Relaxed surfaces of GdTiO3 (Pnma)

Miller indices refer to the conventional cell with roughly a = 5.7 Å, b = 7.7 Å, c = 5.4 Å. A slab's termination, or an adsorbate's site, needn't be the most stable one. Unless it was free, the lattice is the bulk crystal's, which may come from another functional.

A (100) slab (8 Gd, 24 O and 8 Ti atoms, net moment 48 μB), relaxed in r2SCAN:
40
Lattice="5.3699 0 0 0 7.6519 0 0 0 26.1822" pbc="T T F"
O 1.765 4.005 7.907
O 1.765 7.473 7.907
Gd 2.67 1.913 8.497
O 4.819 5.739 8.467
Ti 0.153 3.949 8.795
Ti 0.153 7.529 8.795
O 0.512 1.913 9.011
Gd 2.686 5.739 9.118
O 3.729 0.399 9.915
O 3.729 3.427 9.915
O 0.958 4.209 10.589
O 0.958 7.269 10.589
Gd 5.185 1.913 11.212
O 3.249 5.739 11.41
Ti 2.655 3.833 11.65
Ti 2.655 7.644 11.65
O 2.063 1.913 11.807
Gd 0.071 5.739 12.11
O 4.277 0.398 12.788
O 4.277 3.428 12.788
O 1.592 4.223 13.394
O 1.592 7.254 13.394
Gd 2.756 1.913 14.072
O 4.748 5.739 14.375
Ti 5.34 0.007 14.532
Ti 5.34 3.819 14.532
O 0.564 1.913 14.772
Gd 2.5 5.739 14.97
O 3.643 0.383 15.593
O 3.643 3.443 15.593
O 1.044 4.225 16.267
O 1.044 7.253 16.267
Gd 0.001 1.913 17.064
O 3.197 5.739 17.172
Ti 2.838 0.123 17.387
Ti 2.838 3.703 17.387
O 2.134 1.913 17.715
Gd 5.355 5.739 17.685
O 4.45 0.179 18.276
O 4.45 3.647 18.276

A (001) slab (8 Gd, 24 O and 8 Ti atoms, net moment 48 μB), relaxed in r2SCAN:
40
Lattice="5.7148 0 0 0 7.6519 0 0 0 25.5203" pbc="T T F"
O 3.761 3.934 7.879
O 3.761 7.543 7.879
O 0.131 1.913 8.24
Gd 2.475 1.913 8.313
Gd 2.473 5.739 8.646
Ti 5.398 0.051 8.693
Ti 5.398 3.775 8.693
O 0.164 5.739 9.028
O 1.8 0.397 9.83
O 1.8 3.429 9.83
O 4.805 0.292 10.492
O 4.805 3.534 10.492
O 3.14 5.739 10.744
Gd 0.537 1.913 11.303
Ti 2.976 0.001 11.42
Ti 2.976 3.825 11.42
Gd 5.438 5.739 11.449
O 2.795 1.913 12.019
O 1.256 4.273 12.494
O 1.256 7.204 12.494
O 4.113 4.273 13.027
O 4.113 7.204 13.027
O 5.653 1.913 13.501
Ti 0.119 0.001 14.101
Ti 0.119 3.825 14.101
Gd 2.581 5.739 14.072
Gd 3.394 1.913 14.217
O 0.282 5.739 14.776
O 1.947 0.292 15.028
O 1.947 3.534 15.028
O 4.657 0.397 15.69
O 4.657 3.429 15.69
O 3.022 5.739 16.492
Ti 2.541 0.051 16.827
Ti 2.541 3.775 16.827
Gd 5.331 5.739 16.875
Gd 5.332 1.913 17.207
O 2.988 1.913 17.28
O 0.904 3.934 17.641
O 0.904 7.543 17.641

A (121) slab (16 Gd, 48 O and 16 Ti atoms, net moment 96 μB), relaxed in r2SCAN:
80
Lattice="7.8419 0 0 -0.4875 10.9457 0 0 0 25.8925" pbc="T T F"
O 7.157 9.227 7.773
O 3.823 1.713 7.908
O 7.647 3.568 7.94
O 4.083 7.119 7.997
O 2.055 5.172 8.261
Gd 1.963 2.813 8.631
Ti -0.422 10.693 8.74
Ti 4.053 0.098 8.833
Gd 5.668 2.859 8.764
Ti 0.133 5.179 8.839
Ti 3.829 5.481 8.825
O 6.134 0.543 8.925
O 1.843 10.276 8.905
Gd 5.957 7.888 9.049
Gd 2.253 8.065 9.081
O 5.886 5.319 9.317
O 0.286 7.042 9.668
O 0.806 1.447 9.977
O 3.597 3.69 9.981
O 4.269 9.187 9.962
O 0.536 4.274 10.544
O 3.385 6.46 10.493
O 7.341 9.74 10.508
O 3.91 0.813 10.669
O 6.097 2.623 10.988
Gd 6.009 0.064 11.333
Gd 1.42 10.911 11.408
O 5.923 7.422 11.547
Ti 0.002 7.98 11.524
O 1.94 8.594 11.505
Ti 0.242 2.544 11.567
Ti 4.162 2.564 11.621
Ti 3.957 8.029 11.596
Gd 6.346 5.132 11.664
Gd 2.315 5.008 11.869
O 2.215 2.536 12.193
O 7.76 0.872 12.648
O 4.432 4.288 12.605
O 0.531 6.324 12.621
O 4.495 9.563 12.763
O 7.512 3.687 13.129
O 4.734 1.431 13.244
O 3.633 6.926 13.272
O -0.268 8.961 13.287
O 1.95 10.714 13.7
Gd 1.849 8.242 14.024
Gd 5.661 8.117 14.228
Ti 0.208 5.221 14.296
O 6.083 5.827 14.346
Ti 0.003 10.685 14.272
Ti 3.923 10.705 14.325
O 2.225 4.655 14.387
Ti 4.163 5.269 14.368
Gd 2.744 2.339 14.484
Gd 6.485 2.24 14.559
O 5.909 10.626 14.905
O 0.742 1.491 15.224
O 3.629 8.975 15.349
O 4.666 3.509 15.384
O 0.78 6.79 15.399
O 3.847 0.857 15.915
O -0.104 4.062 15.93
O 0.567 9.559 15.912
O 3.879 6.207 16.224
O 6.121 7.93 16.576
Gd 1.911 5.185 16.812
Gd 6.049 5.361 16.844
O 6.36 1.761 16.968
O 2.322 2.974 16.988
Ti 0.599 2.206 17.06
Ti 0.336 7.768 17.067
Ti 4.032 8.07 17.054
Gd 6.339 10.39 17.129
Ti 4.587 2.556 17.153
Gd 2.201 10.437 17.262
O 2.11 8.078 17.631
O 0.082 6.13 17.896
O 0.829 0.591 17.985
O 4.359 9.681 17.953
O 4.85 4.023 18.12

A (301) slab (24 Gd, 72 O and 24 Ti atoms, net moment 144 μB), relaxed in r2SCAN with the first 53 atoms held:
120
Lattice="7.6519 0 0 0 17.0933 0 0 0 26.7162" pbc="T T F"
O 0.41 0.01 11.322
O 3.416 0.01 11.322
Gd 1.913 12.404 11.281
Gd 1.913 4.075 11.358
O 1.913 14.679 11.442
O 4.236 2.75 11.628
O 7.242 2.75 11.628
O 5.739 6.005 11.802
Ti 0 6.636 11.824
Ti 3.826 6.636 11.824
O 1.913 7.267 11.845
Ti 0 15.183 11.824
Ti 3.826 15.183 11.824
O 0.41 10.522 12.019
O 3.416 10.522 12.019
O 5.739 15.686 12.205
Gd 5.739 9.197 12.289
O 4.236 13.262 12.325
O 7.242 13.262 12.325
Gd 5.739 0.868 12.367
Gd 1.913 0.371 13.076
O 0.41 5.071 13.117
O 3.416 5.071 13.117
O 1.913 2.647 13.238
Gd 1.913 9.136 13.153
O 4.236 7.811 13.423
O 7.242 7.811 13.423
Ti 0 3.15 13.619
Ti 3.826 3.15 13.619
O 5.739 11.066 13.598
Ti 0 11.697 13.619
Ti 3.826 11.697 13.619
O 1.913 12.328 13.64
O 0.41 15.583 13.814
O 3.416 15.583 13.814
O 5.739 3.654 14
O 4.236 1.23 14.121
O 7.242 1.23 14.121
Gd 5.739 14.258 14.085
Gd 5.739 5.929 14.162
Gd 1.913 5.432 14.871
O 0.41 10.132 14.912
O 3.416 10.132 14.912
Gd 1.913 14.197 14.949
O 1.913 7.708 15.033
O 4.236 12.872 15.219
O 7.242 12.872 15.219
O 1.913 0.296 15.436
Ti 0 8.211 15.414
Ti 3.826 8.211 15.414
O 5.739 16.127 15.393
Ti 0 16.758 15.414
Ti 3.826 16.758 15.414
O 1.913 4.513 7.547
Gd 1.913 2.293 7.956
O 0.195 6.95 8.018
O 3.631 6.95 8.018
Ti 0.173 5.108 8.317
Ti 3.653 5.108 8.317
O 0.412 0.378 8.51
O 3.414 0.378 8.51
O 5.739 5.37 8.562
O 3.972 3.182 8.815
O 7.506 3.182 8.815
Gd 5.739 7.573 8.88
Gd 5.739 16.219 8.905
Gd 1.913 7.486 9.45
O 1.913 9.712 9.599
Gd 1.913 16.135 9.604
O 0.217 12.051 9.727
O 3.609 12.051 9.727
O 4.296 14.9 9.858
O 7.182 14.9 9.858
O 5.739 0.981 10.03
Ti 0.002 1.575 10.025
Ti 3.824 1.575 10.025
Ti 0.074 10.279 10.059
Ti 3.752 10.279 10.059
O 1.913 2.099 10.168
O 0.403 5.437 10.255
O 3.423 5.437 10.255
Gd 5.739 4.101 10.43
O 5.739 10.591 10.414
Gd 5.739 12.941 10.441
O 4.244 8.214 10.569
O 7.234 8.214 10.569
O 0.411 3.526 15.65
O 3.415 3.526 15.65
O 5.739 8.691 15.848
Gd 5.739 2.268 15.941
O 4.2 6.257 15.868
O 7.277 6.257 15.868
Gd 5.739 10.964 15.957
Gd 1.913 2.146 16.622
O 0.215 15.163 16.621
O 3.611 15.163 16.621
Gd 1.913 10.603 16.665
O 4.239 0.833 16.938
O 7.239 0.833 16.938
O 1.913 12.88 16.879
Ti 3.952 13.314 17.119
Ti 7.526 13.314 17.119
O 1.913 5.286 17.186
O 5.739 4.144 17.291
Ti 3.935 4.854 17.288
Ti 7.543 4.854 17.288
O 0.371 8.604 17.385
O 3.455 8.604 17.385
Gd 5.739 16.109 17.546
O 4.071 11.381 17.664
O 7.406 11.381 17.664
Gd 5.739 7.369 17.798
O 5.739 13.876 17.871
Gd 1.913 7.13 18.376
O 3.99 6.128 18.659
O 7.487 6.128 18.659
Ti 3.879 9.888 18.843
Ti 7.599 9.888 18.843
O 5.739 9.26 19.099
O 1.913 9.904 19.149
